Relaxed structures from a DFT study of these cases:
- the reaction Al(CH3COO)2* + CH3COOH(g) → Al(CH3COO)3* + H* (on O) at a top Al atom (originally bonded to 3 O) on bare α-Al2O3(0001)
- the reaction Al(CH3COO)3* + 3 H* (on O) → Al vacancy holding 3 H + Al(CH3COO)3(g) at a top Al atom (originally bonded to 3 O) on bare α-Al2O3(0001)
- the reaction Al* + 3 CH3COOH(g) → Al vacancy holding 3 H + Al(CH3COO)3(g) at a top Al atom (originally bonded to 3 O) on bare α-Al2O3(0001)
- the etch reaction 1/2 Al2O3(s) + 3 CH3COOH(g) → Al(CH3COO)3(g) + 1.5 H2O(g) of bulk Al2O3 (R-3c)
- a top Al atom (originally bonded to 3 O) carrying 2 CH3COO (the surface has 2 H on its O atoms) on bare α-Al2O3(0001)
- a top Al atom (originally bonded to 3 O) carrying 3 CH3COO (the surface has 3 H on its O atoms) on bare α-Al2O3(0001)

They can include metastable forms and reference structures, such as a clean host or a free molecule. Learned potentials proposed many of the starting structures, and made any amorphous part.

A slab (Al56C6H12O90), relaxed in r2SCAN+rVV10 with the first 35 atoms held:
164
Lattice="12.5758 0 0 -6.2879 10.891 0 0 0 27.5" pbc="T T F"
Al 0.001 0 6
Al 8.085 1.556 6
Al 3.594 3.112 6
Al -0.897 4.668 6
Al 7.187 6.224 6
Al 2.696 7.78 6
Al -1.796 9.335 6
O 11.002 0.59 6.137
O 1.299 1.069 6.137
O 3.871 1.453 6.137
O 6.511 2.146 6.137
O 9.383 2.625 6.137
O -0.621 3.009 6.137
O 2.019 3.702 6.137
O 4.892 4.181 6.137
O 7.464 4.565 6.137
O -2.472 5.258 6.137
O 0.401 5.737 6.137
O 2.972 6.121 6.137
O 5.612 6.814 6.137
O -4.091 7.293 6.137
O -1.519 7.677 6.137
O 1.121 8.369 6.137
O 3.994 8.848 6.137
O 6.565 9.233 6.137
O -3.37 9.925 6.137
O -0.498 10.404 6.137
O 2.074 10.789 6.137
Al 5.391 1.038 7.002
Al 0.899 2.594 7.002
Al 8.984 4.149 7.002
Al 4.492 5.705 7.002
Al 0.001 7.261 7.002
Al -4.491 8.817 7.002
Al 3.594 10.373 7.002
Al 2.698 0.522 7.292
Al 10.779 2.075 7.286
Al 6.289 3.626 7.287
Al 1.794 5.175 7.275
Al -2.697 6.741 7.286
Al 5.398 8.304 7.283
Al 0.9 9.863 7.279
O 4.269 0.069 8.29
O 6.784 0.556 8.266
O 9.591 0.922 8.266
O -0.215 1.619 8.281
O 2.289 2.116 8.27
O 5.089 2.507 8.291
O 7.871 3.181 8.273
O 10.378 3.671 8.278
O 0.602 4.068 8.292
O 3.38 4.733 8.277
O 5.894 5.236 8.281
O 8.705 5.61 8.28
O -1.102 6.279 8.279
O 1.42 6.789 8.278
O 4.208 7.149 8.271
O 6.975 7.834 8.294
O -3.067 8.343 8.32
O -0.286 8.706 8.287
O 2.463 9.383 8.285
O 5 9.889 8.285
O -4.771 10.259 8.29
Al 0.01 0 9.19
Al 8.072 1.55 9.152
Al 3.565 3.1 9.189
Al -0.924 4.655 9.205
Al 7.207 6.214 9.183
Al 2.725 7.78 9.16
Al -1.782 9.372 9.223
Al 4.496 5.702 9.517
Al 0.011 7.254 9.466
Al 5.38 1.059 9.638
Al 0.887 2.577 9.611
Al 8.977 4.134 9.624
Al -4.476 8.829 9.594
Al 3.59 10.38 9.606
O 6.704 2.065 10.422
O 9.216 2.483 10.444
O 2.19 3.585 10.428
O 3.79 8.732 10.427
O 8.372 0.109 10.459
O 11.187 0.488 10.454
O 1.105 0.964 10.482
O 3.852 1.695 10.483
O -0.631 3.248 10.455
O 4.694 4.165 10.527
O 7.473 4.802 10.462
O -2.295 5.126 10.483
O 0.234 5.756 10.536
O 3.003 6.305 10.507
O 5.728 6.685 10.523
O 8.301 7.201 10.495
O -1.418 7.814 10.54
O 6.594 9.429 10.504
O -3.183 9.816 10.55
O -0.698 10.305 10.465
O 1.23 8.177 10.56
Al 10.804 2.075 11.359
Al 1.755 5.067 11.414
Al 6.297 3.616 11.468
Al -2.701 6.72 11.475
Al 5.382 8.336 11.514
Al 0.883 9.912 11.524
Al 2.702 0.589 11.566
Al 8.109 1.551 11.709
Al 2.734 7.843 11.729
Al -0.013 0.048 11.789
Al 3.583 3.085 11.823
Al 7.181 6.196 11.782
Al -1.048 4.591 11.893
Al -1.785 9.464 11.89
Al -0.111 7.285 12.011
Al 4.482 5.696 12.247
O 6.963 0.496 12.545
O 7.721 3.105 12.542
O -0.42 1.578 12.636
O 5.135 2.69 12.586
H 8.432 3.769 12.569
O 0.575 4.234 12.573
O 3.145 4.67 12.588
O 6.048 5.108 12.601
O 8.719 5.751 12.604
O -1.316 6.195 12.609
O 1.509 6.695 12.611
O 4.195 7.355 12.601
O 6.793 7.744 12.626
O -2.92 8.244 12.624
Al -4.502 8.847 12.639
O -0.259 8.906 12.593
O 2.3 9.324 12.564
O 5.127 9.816 12.585
O 4.18 0.105 12.732
O 9.626 1.096 12.724
O 2.398 2.057 12.656
O 10.447 3.41 12.663
O -4.772 10.512 12.656
Al 5.525 1.141 13.247
Al 0.862 2.634 13.191
Al 3.572 10.276 13.173
H 8.932 5.965 13.514
H 1.665 6.388 13.509
Al 10.173 2.312 14.047
H 6.533 4.345 14.557
O 6.359 1.627 14.851
O 8.536 2.158 14.942
C 7.304 2.464 15.036
O 0.625 2.917 14.972
O 3.563 10.032 14.972
O 10.934 1.053 15.242
O -1.521 3.524 15.216
C -0.309 3.572 15.543
C 6.93 3.846 15.45
C 4.251 10.83 15.674
H 7.79 4.393 15.83
H 6.13 3.811 16.19
H 0.737 5.245 16.302
C 0.089 4.452 16.684
C 4.607 10.442 17.069
H -0.778 4.888 17.169
H 4.415 9.387 17.243
H 5.652 10.687 17.256
H 0.683 3.875 17.393
H 10.291 0.15 17.754

A slab (Al56C6H12O90), relaxed in r2SCAN+rVV10 with the first 35 atoms held:
164
Lattice="12.5758 0 0 -6.2879 10.891 0 0 0 27.5" pbc="T T F"
Al 0.001 0 6
Al 8.085 1.556 6
Al 3.594 3.112 6
Al -0.897 4.668 6
Al 7.187 6.224 6
Al 2.696 7.78 6
Al -1.796 9.335 6
O 11.002 0.59 6.137
O 1.299 1.069 6.137
O 3.871 1.453 6.137
O 6.511 2.146 6.137
O 9.383 2.625 6.137
O -0.621 3.009 6.137
O 2.019 3.702 6.137
O 4.892 4.181 6.137
O 7.464 4.565 6.137
O -2.472 5.258 6.137
O 0.401 5.737 6.137
O 2.972 6.121 6.137
O 5.612 6.814 6.137
O -4.091 7.293 6.137
O -1.519 7.677 6.137
O 1.121 8.369 6.137
O 3.994 8.848 6.137
O 6.565 9.233 6.137
O -3.37 9.925 6.137
O -0.498 10.404 6.137
O 2.074 10.789 6.137
Al 5.391 1.038 7.002
Al 0.899 2.594 7.002
Al 8.984 4.149 7.002
Al 4.492 5.705 7.002
Al 0.001 7.261 7.002
Al -4.491 8.817 7.002
Al 3.594 10.373 7.002
Al 2.696 0.519 7.284
Al 10.781 2.074 7.281
Al 6.289 3.633 7.283
Al 1.799 5.186 7.281
Al -2.697 6.743 7.282
Al 5.389 8.298 7.286
Al 0.899 9.852 7.282
O 4.277 0.059 8.285
O 6.79 0.556 8.281
O 9.596 0.93 8.284
O -0.212 1.617 8.282
O 2.302 2.111 8.284
O 5.105 2.488 8.28
O 7.869 3.173 8.284
O 10.38 3.671 8.279
O 0.613 4.048 8.274
O 3.383 4.731 8.272
O 5.891 5.231 8.274
O 8.696 5.605 8.283
O -1.115 6.292 8.274
O 1.402 6.785 8.277
O 4.203 7.155 8.274
O 6.971 7.843 8.286
O -3.091 8.341 8.286
O -0.291 8.716 8.283
O 2.477 9.399 8.282
O 4.999 9.897 8.288
O -4.775 10.269 8.286
Al -0.9 4.677 9.15
Al 8.08 1.55 9.164
Al 3.596 3.119 9.171
Al 7.179 6.221 9.18
Al 2.698 7.775 9.172
Al -1.799 9.335 9.181
Al -6.274 10.889 9.18
Al 5.391 1.039 9.578
Al 0.921 2.601 9.598
Al 8.972 4.167 9.608
Al 4.492 5.71 9.579
Al 0.002 7.264 9.579
Al -4.497 8.809 9.586
Al 3.59 10.349 9.603
O -0.624 3.228 10.432
O 2.217 3.601 10.443
O 8.391 0.121 10.494
O 11.185 0.493 10.467
O 1.074 0.985 10.505
O 3.889 1.655 10.475
O 6.695 2.029 10.476
O 9.197 2.507 10.461
O 4.714 4.091 10.472
O 7.456 4.785 10.452
O -2.28 5.134 10.472
O 0.215 5.644 10.463
O 2.984 6.318 10.479
O 5.777 6.699 10.488
O 8.303 7.191 10.486
O -1.509 7.884 10.481
O 1.289 8.254 10.467
O 3.811 8.729 10.451
O 6.58 9.445 10.495
O -3.216 9.811 10.495
O -0.681 10.322 10.494
Al 10.793 2.085 11.232
Al 6.3 3.643 11.439
Al 2.67 0.537 11.486
Al 1.79 5.161 11.469
Al -2.687 6.726 11.471
Al 5.378 8.319 11.484
Al 0.916 9.849 11.48
Al 3.592 3.108 11.749
Al -0.889 4.675 11.727
Al 2.695 7.78 11.744
Al 12.535 0.049 11.798
Al 8.127 1.532 11.759
Al 7.191 6.194 11.767
Al -1.805 9.331 11.768
O 7.746 3.109 12.529
H 9.569 3.911 12.549
O 6.989 0.459 12.639
O 2.462 2.008 12.574
O 5.135 2.693 12.607
O 10.471 3.514 12.583
O 0.605 4.205 12.562
O 3.191 4.627 12.624
O 6.067 5.098 12.631
O 8.738 5.748 12.557
O -1.294 6.174 12.625
O 1.572 6.659 12.612
O 4.209 7.371 12.631
O 6.785 7.74 12.623
O -2.931 8.221 12.625
O -0.28 8.918 12.625
O 2.292 9.304 12.574
O 5.122 9.822 12.598
O -2.209 10.857 12.624
Al 5.392 1.025 12.683
O 9.671 1.121 12.744
O -0.47 1.664 12.733
Al 4.49 5.706 12.72
Al 0.001 7.257 12.747
Al -4.508 8.838 12.694
O -4.809 10.507 12.653
Al 0.99 2.633 13.155
Al 3.558 10.268 13.168
H 7.628 3.206 13.477
H 8.851 5.647 13.518
Al 10.625 2.221 13.956
O 9.147 2.665 14.929
O 1.145 2.781 14.96
O -0.965 3.449 15.039
O 3.548 10.097 14.976
O 11.192 0.94 15.246
O 8.815 4.865 15.194
C 0.187 3.388 15.534
C 8.928 3.735 15.65
C 4.376 10.771 15.662
C 0.461 4.051 16.842
H 1.356 4.667 16.758
H 4.966 9.208 16.971
C 4.718 10.267 17.025
C 8.785 3.464 17.126
H -0.39 4.645 17.162
H 7.988 2.737 17.288
H 9.71 3.009 17.488
H 5.537 10.836 17.456
H 0.674 3.277 17.582
H 8.577 4.379 17.675
H 3.832 10.36 17.656

A slab (Al56C6H12O90), relaxed in r2SCAN+rVV10 with the first 35 atoms held:
164
Lattice="12.5758 0 0 -6.2879 10.891 0 0 0 27.5" pbc="T T F"
Al 0.001 0 6
Al 8.085 1.556 6
Al 3.594 3.112 6
Al -0.897 4.668 6
Al 7.187 6.224 6
Al 2.696 7.78 6
Al -1.796 9.335 6
O 11.002 0.59 6.137
O 1.299 1.069 6.137
O 3.871 1.453 6.137
O 6.511 2.146 6.137
O 9.383 2.625 6.137
O -0.621 3.009 6.137
O 2.019 3.702 6.137
O 4.892 4.181 6.137
O 7.464 4.565 6.137
O -2.472 5.258 6.137
O 0.401 5.737 6.137
O 2.972 6.121 6.137
O 5.612 6.814 6.137
O -4.091 7.293 6.137
O -1.519 7.677 6.137
O 1.121 8.369 6.137
O 3.994 8.848 6.137
O 6.565 9.233 6.137
O -3.37 9.925 6.137
O -0.498 10.404 6.137
O 2.074 10.789 6.137
Al 5.391 1.038 7.002
Al 0.899 2.594 7.002
Al 8.984 4.149 7.002
Al 4.492 5.705 7.002
Al 0.001 7.261 7.002
Al -4.491 8.817 7.002
Al 3.594 10.373 7.002
Al 2.703 0.526 7.288
Al 10.779 2.081 7.285
Al 6.285 3.625 7.284
Al 1.794 5.182 7.284
Al -2.689 6.737 7.285
Al 5.386 8.3 7.277
Al 0.899 9.855 7.28
O 4.259 0.046 8.305
O 6.785 0.551 8.268
O 9.604 0.928 8.274
O -0.224 1.62 8.282
O 2.29 2.112 8.276
O 5.087 2.485 8.282
O 7.871 3.187 8.275
O 10.378 3.684 8.282
O 0.608 4.05 8.282
O 3.378 4.728 8.275
O 5.889 5.224 8.269
O 8.696 5.624 8.293
O -1.114 6.289 8.277
O 1.408 6.779 8.274
O 4.206 7.155 8.272
O 6.977 7.842 8.288
O -3.084 8.355 8.302
O -0.277 8.706 8.274
O 2.489 9.395 8.274
O 5.014 9.897 8.295
O -4.778 10.265 8.289
Al 8.073 1.553 9.141
Al 0.01 0.029 9.174
Al 3.575 3.103 9.19
Al -0.898 4.678 9.197
Al 7.174 6.203 9.168
Al 2.696 7.775 9.161
Al -1.752 9.321 9.204
Al -4.481 8.831 9.507
Al 5.368 1.045 9.631
Al 0.903 2.61 9.617
Al 8.987 4.15 9.626
Al 4.47 5.682 9.558
Al 0.012 7.249 9.576
Al 3.59 10.37 9.595
O 8.383 0.116 10.449
O 6.701 2.056 10.415
O 9.214 2.488 10.442
O -0.643 3.225 10.444
O 5.78 6.682 10.44
O 3.833 8.745 10.446
O 11.186 0.447 10.52
O 1.095 0.979 10.474
O 3.844 1.666 10.485
O 2.201 3.6 10.46
O 4.703 4.101 10.477
O 7.477 4.821 10.474
O -2.299 5.146 10.496
O 0.204 5.658 10.483
O 2.996 6.321 10.485
O 8.302 7.282 10.538
O -1.486 7.879 10.479
O 1.304 8.256 10.453
O 6.602 9.425 10.521
O -0.715 10.291 10.468
O -3.284 9.788 10.616
Al 5.376 8.238 11.344
Al 10.8 2.088 11.353
Al 6.271 3.623 11.439
Al 1.744 5.14 11.484
Al -2.645 6.744 11.47
Al 0.9 9.879 11.45
Al 2.722 0.584 11.607
Al 8.091 1.562 11.686
Al 2.682 7.779 11.73
Al 0.037 0.103 11.763
Al 3.582 3.089 11.79
Al -1.008 4.596 11.837
Al 7.177 6.215 11.779
Al -1.76 9.408 11.868
Al -4.445 8.843 12.151
O 6.98 0.467 12.522
O 7.704 3.117 12.529
O 2.299 9.306 12.543
O 5.138 2.686 12.578
O 10.458 3.425 12.636
H 8.416 3.781 12.556
O 0.57 4.216 12.582
O 3.165 4.626 12.633
O 6.038 5.136 12.619
O 8.714 5.785 12.606
O 1.582 6.661 12.613
O 4.229 7.398 12.594
O 6.773 7.818 12.556
O -2.903 8.226 12.618
O -0.236 8.91 12.629
O -4.788 10.471 12.633
O 4.202 0.071 12.712
O 9.622 1.11 12.725
O -0.423 1.573 12.663
O 2.413 2.046 12.668
Al 4.448 5.713 12.656
O -1.315 6.165 12.664
Al -0.004 7.236 12.68
O 5.136 9.827 12.729
Al 5.535 1.123 13.21
Al 0.879 2.633 13.197
Al 3.448 10.322 13.216
H 5.625 9.301 13.385
H 8.904 6.099 13.493
Al 10.191 2.354 14.029
H 6.627 4.362 14.558
O 6.384 1.612 14.824
O 8.554 2.173 14.929
C 7.314 2.456 15.025
O 0.63 2.9 14.98
O 3.533 10.058 14.998
O -1.503 3.56 15.193
O 10.915 1.077 15.261
C -0.285 3.62 15.5
C 6.931 3.828 15.466
C 4.205 10.877 15.707
H 7.769 4.345 15.928
H 6.072 3.785 16.134
H 0.82 5.318 16.057
C 0.147 4.604 16.538
H -0.7 5.121 16.977
C 4.484 10.514 17.126
H 0.73 4.091 17.303
H 4.449 9.438 17.27
H 11.727 0.039 17.436
H 9.99 0.082 17.738

A slab (Al56C6H12O90), relaxed in r2SCAN+rVV10 with the first 35 atoms held:
164
Lattice="12.5758 0 0 -6.2879 10.891 0 0 0 27.5" pbc="T T F"
Al 0.001 0 6
Al 8.085 1.556 6
Al 3.594 3.112 6
Al -0.897 4.668 6
Al 7.187 6.224 6
Al 2.696 7.78 6
Al -1.796 9.335 6
O 11.002 0.59 6.137
O 1.299 1.069 6.137
O 3.871 1.453 6.137
O 6.511 2.146 6.137
O 9.383 2.625 6.137
O -0.621 3.009 6.137
O 2.019 3.702 6.137
O 4.892 4.181 6.137
O 7.464 4.565 6.137
O -2.472 5.258 6.137
O 0.401 5.737 6.137
O 2.972 6.121 6.137
O 5.612 6.814 6.137
O -4.091 7.293 6.137
O -1.519 7.677 6.137
O 1.121 8.369 6.137
O 3.994 8.848 6.137
O 6.565 9.233 6.137
O -3.37 9.925 6.137
O -0.498 10.404 6.137
O 2.074 10.789 6.137
Al 5.391 1.038 7.002
Al 0.899 2.594 7.002
Al 8.984 4.149 7.002
Al 4.492 5.705 7.002
Al 0.001 7.261 7.002
Al -4.491 8.817 7.002
Al 3.594 10.373 7.002
Al 2.703 0.526 7.288
Al 10.779 2.081 7.285
Al 6.285 3.625 7.284
Al 1.794 5.182 7.283
Al -2.689 6.737 7.284
Al 5.386 8.3 7.277
Al 0.899 9.855 7.28
O 4.259 0.046 8.305
O 6.784 0.551 8.268
O 9.604 0.928 8.274
O -0.224 1.62 8.282
O 2.29 2.112 8.276
O 5.087 2.485 8.282
O 7.871 3.187 8.275
O 10.378 3.684 8.282
O 0.608 4.05 8.282
O 3.378 4.727 8.275
O 5.89 5.224 8.269
O 8.696 5.624 8.293
O -1.114 6.289 8.277
O 1.408 6.779 8.274
O 4.206 7.155 8.272
O 6.977 7.842 8.288
O -3.084 8.354 8.302
O -0.278 8.706 8.274
O 2.489 9.395 8.274
O 5.014 9.897 8.295
O -4.778 10.265 8.289
Al 8.072 1.553 9.14
Al 0.01 0.029 9.175
Al 3.575 3.102 9.19
Al -0.898 4.678 9.197
Al 7.174 6.203 9.168
Al 2.696 7.775 9.161
Al -1.752 9.321 9.205
Al -4.48 8.832 9.507
Al 5.368 1.045 9.631
Al 0.904 2.61 9.617
Al 8.987 4.15 9.626
Al 4.47 5.682 9.559
Al 0.012 7.249 9.575
Al 3.59 10.37 9.595
O 8.383 0.115 10.449
O 6.701 2.056 10.416
O 9.213 2.487 10.442
O -0.643 3.224 10.444
O 5.781 6.682 10.44
O 3.833 8.744 10.446
O 11.186 0.447 10.521
O 1.095 0.98 10.475
O 3.843 1.666 10.486
O 2.201 3.6 10.46
O 4.703 4.101 10.478
O 7.477 4.821 10.474
O -2.299 5.146 10.495
O 0.204 5.659 10.483
O 2.996 6.322 10.485
O 8.302 7.282 10.538
O -1.485 7.878 10.481
O 1.303 8.256 10.454
O 6.603 9.425 10.522
O -0.715 10.29 10.469
O -3.284 9.789 10.617
Al 5.376 8.237 11.343
Al 10.799 2.089 11.352
Al 6.272 3.623 11.439
Al 1.744 5.14 11.483
Al -2.646 6.744 11.471
Al 0.9 9.879 11.451
Al 2.722 0.584 11.608
Al 8.091 1.562 11.686
Al 2.683 7.778 11.73
Al 0.037 0.104 11.764
Al 3.583 3.089 11.79
Al -1.009 4.596 11.837
Al 7.176 6.214 11.78
Al -1.761 9.408 11.868
Al -4.445 8.844 12.152
O 6.981 0.467 12.523
O 7.704 3.117 12.528
O 2.299 9.305 12.544
O 5.138 2.686 12.578
O 10.458 3.424 12.636
H 8.417 3.779 12.555
O 0.569 4.217 12.581
O 3.164 4.626 12.633
O 6.038 5.136 12.619
O 8.714 5.785 12.606
O 1.581 6.661 12.612
O 4.23 7.397 12.595
O 6.772 7.818 12.556
O -2.904 8.226 12.618
O -0.237 8.911 12.631
O -4.788 10.472 12.634
O 4.203 0.072 12.713
O 9.622 1.11 12.724
O -0.423 1.574 12.664
O 2.413 2.047 12.669
Al 4.449 5.713 12.659
O -1.316 6.165 12.663
Al -0.005 7.236 12.671
O 5.135 9.827 12.728
Al 5.536 1.123 13.21
Al 0.879 2.634 13.197
Al 3.447 10.322 13.216
H 5.624 9.298 13.384
H 8.903 6.098 13.494
Al 10.193 2.353 14.029
H 6.629 4.359 14.553
O 6.385 1.612 14.824
O 8.555 2.17 14.929
C 7.317 2.455 15.025
O 0.625 2.912 14.978
O 3.538 10.061 14.997
O -1.508 3.566 15.189
O 10.921 1.08 15.259
C -0.288 3.642 15.485
C 6.934 3.828 15.463
C 4.216 10.877 15.704
H 7.774 4.347 15.922
H 0.781 5.382 15.976
H 6.077 3.787 16.133
C 0.143 4.66 16.491
H -0.708 5.163 16.939
C 4.511 10.508 17.118
H 0.759 4.181 17.251
H 4.466 9.431 17.259
H 11.764 0.02 17.415
H 10.033 0.083 17.744

A slab (Al56C6H12O90), relaxed in r2SCAN+rVV10 with the first 35 atoms held:
164
Lattice="12.5758 0 0 -6.2879 10.891 0 0 0 27.5" pbc="T T F"
Al 0.001 0 6
Al 8.085 1.556 6
Al 3.594 3.112 6
Al -0.897 4.668 6
Al 7.187 6.224 6
Al 2.696 7.78 6
Al -1.796 9.335 6
O 11.002 0.59 6.137
O 1.299 1.069 6.137
O 3.871 1.453 6.137
O 6.511 2.146 6.137
O 9.383 2.625 6.137
O -0.621 3.009 6.137
O 2.019 3.702 6.137
O 4.892 4.181 6.137
O 7.464 4.565 6.137
O -2.472 5.258 6.137
O 0.401 5.737 6.137
O 2.972 6.121 6.137
O 5.612 6.814 6.137
O -4.091 7.293 6.137
O -1.519 7.677 6.137
O 1.121 8.369 6.137
O 3.994 8.848 6.137
O 6.565 9.233 6.137
O -3.37 9.925 6.137
O -0.498 10.404 6.137
O 2.074 10.789 6.137
Al 5.391 1.038 7.002
Al 0.899 2.594 7.002
Al 8.984 4.149 7.002
Al 4.492 5.705 7.002
Al 0.001 7.261 7.002
Al -4.491 8.817 7.002
Al 3.594 10.373 7.002
Al 2.701 0.517 7.285
Al 10.775 2.075 7.281
Al 6.288 3.624 7.285
Al 1.803 5.189 7.283
Al -2.694 6.748 7.279
Al 5.389 8.298 7.279
Al 0.897 9.855 7.286
O 4.272 0.067 8.275
O 6.797 0.558 8.278
O 9.596 0.939 8.278
O -0.219 1.622 8.29
O 2.293 2.125 8.281
O 5.11 2.489 8.278
O 7.885 3.177 8.283
O 10.396 3.673 8.3
O 0.605 4.042 8.291
O 3.368 4.711 8.295
O 5.889 5.222 8.274
O 8.706 5.598 8.285
O -1.118 6.289 8.281
O 1.403 6.776 8.278
O 4.201 7.151 8.275
O 6.968 7.845 8.271
O -3.091 8.348 8.279
O -0.286 8.707 8.275
O 2.486 9.397 8.272
O 4.991 9.896 8.267
O -4.778 10.283 8.29
Al 7.179 6.221 9.145
Al 8.085 1.549 9.175
Al 3.609 3.083 9.193
Al -0.891 4.689 9.165
Al 2.696 7.779 9.172
Al -1.791 9.356 9.174
Al 6.274 10.881 9.178
Al 0.893 2.586 9.533
Al 5.407 1.032 9.634
Al 8.976 4.133 9.612
Al 4.484 5.697 9.579
Al 0.027 7.286 9.604
Al -4.496 8.843 9.602
Al 3.581 10.36 9.572
O 6.734 2.063 10.442
O 8.295 7.182 10.423
O 1.323 8.273 10.448
O 6.562 9.464 10.448
O -0.679 10.28 10.444
O 8.389 0.109 10.477
O 11.168 0.463 10.454
O 1.115 1.025 10.511
O 3.878 1.666 10.456
O 9.223 2.547 10.514
O -0.62 3.218 10.546
O 4.696 4.079 10.477
O 7.475 4.79 10.473
O -2.273 5.139 10.501
O 0.193 5.654 10.476
O 2.988 6.316 10.466
O 5.785 6.7 10.457
O -1.526 7.884 10.452
O 3.822 8.758 10.477
O -3.18 9.779 10.505
O 2.108 3.552 10.554
Al -2.708 6.769 11.22
Al 10.773 2.008 11.423
Al 6.288 3.616 11.441
Al 2.766 0.491 11.539
Al 1.81 5.202 11.503
Al 5.414 8.308 11.47
Al 0.865 9.873 11.495
Al 7.164 6.236 11.714
Al 2.694 7.786 11.738
Al 8.071 1.57 11.765
Al 3.672 3.051 11.82
Al -0.873 4.763 11.756
Al -1.791 9.322 11.786
Al -6.255 10.881 11.77
Al 0.946 2.614 12.286
O 6.945 0.472 12.588
O 9.619 1.153 12.611
O -0.393 1.561 12.559
O 2.496 1.984 12.627
O 5.203 2.623 12.6
O 7.766 3.176 12.611
O 0.6 4.268 12.621
O 3.222 4.613 12.618
H 8.72 4.775 12.568
O 6.085 5.117 12.615
O 8.773 5.759 12.57
O 1.593 6.666 12.578
O 4.23 7.365 12.604
O 6.835 7.761 12.557
O -0.279 8.866 12.583
O 2.287 9.297 12.625
O 5.175 9.793 12.626
O -4.742 10.449 12.588
O -2.141 10.838 12.624
Al 4.501 5.704 12.747
O -1.292 6.287 12.714
O -2.992 8.086 12.722
Al 3.584 10.368 12.707
O -1.993 3.667 12.832
Al 0.135 7.306 13.163
Al -4.556 8.862 13.165
Al 5.413 0.988 13.278
H 7.335 3.141 13.473
Al -2.726 6.545 13.914
C -2.123 3.763 14.114
H 11.289 1.871 14.595
O -2.359 4.864 14.674
H 9.576 2.053 14.943
O 5.537 0.977 15.014
C 10.543 2.562 14.982
O 8.338 6.666 15.037
O 0.274 7.462 14.954
O -4.738 8.827 14.972
O -1.917 7.586 15.238
H 4.811 1.375 15.496
C 7.815 7.692 15.544
C -0.744 7.913 15.569
H 10.742 2.876 16.003
H -0.544 9.891 16.156
C -0.547 8.905 16.651
H 6.159 8.067 16.818
C 7.14 7.595 16.87
H 0.417 8.764 17.134
H 7.064 6.563 17.196
H -1.367 8.881 17.364
H 7.729 8.166 17.59
